Relaxed surfaces of SrZnO2 (Pnma)

Miller indices refer to the conventional cell with roughly a = 5.8 Å, b = 3.4 Å, c = 11.4 Å. A slab's termination, or an adsorbate's site, needn't be the most stable one. Unless it was free, the lattice is the bulk crystal's, which may come from another functional.

A (101) slab (24 O, 12 Sr and 12 Zn atoms), relaxed in r2SCAN with the first 22 atoms held:
48
Lattice="3.3367 0 0 0 12.7373 0 0 0 30.1461" pbc="T T F"
O 0.834 1.238 11.487
Sr 0.834 9.27 11.572
Zn 0.834 3.169 12.095
Zn 2.503 6.911 12.876
Sr 2.503 0.81 13.399
O 2.503 8.841 13.484
O 0.834 6.154 13.626
O 0.834 2.733 13.99
O 0.834 11.687 14.056
Zn 2.503 10.635 14.233
Sr 2.503 4.536 14.755
Sr 0.834 8.201 15.391
Zn 0.834 2.102 15.913
O 2.503 1.051 16.09
O 2.503 10.005 16.156
O 2.503 6.583 16.52
O 0.834 3.896 16.663
Sr 0.834 11.928 16.747
Zn 0.834 5.826 17.271
Zn 2.503 9.568 18.051
Sr 2.503 3.467 18.575
O 2.503 11.499 18.659
Zn 2.503 4.34 7.93
O 0.834 3.416 8.317
O 2.503 6.087 8.52
Sr 2.503 10.958 8.482
O 0.834 9.078 8.823
O 0.834 12.659 8.836
Zn 2.503 7.933 8.936
Sr 2.503 1.775 9.501
Sr 0.834 5.613 10.312
Zn 0.834 12.189 10.791
O 2.503 7.421 10.991
O 2.503 11.118 10.977
O 2.503 3.906 11.333
O 0.834 8.832 18.813
O 0.834 1.62 19.169
O 0.834 5.316 19.155
Zn 2.503 0.548 19.355
Sr 2.503 7.124 19.834
Sr 0.834 10.962 20.645
Zn 0.834 4.805 21.21
O 2.503 0.079 21.31
O 2.503 3.659 21.323
O 0.834 6.65 21.626
Sr 0.834 1.779 21.665
O 2.503 9.321 21.829
Zn 0.834 8.397 22.216
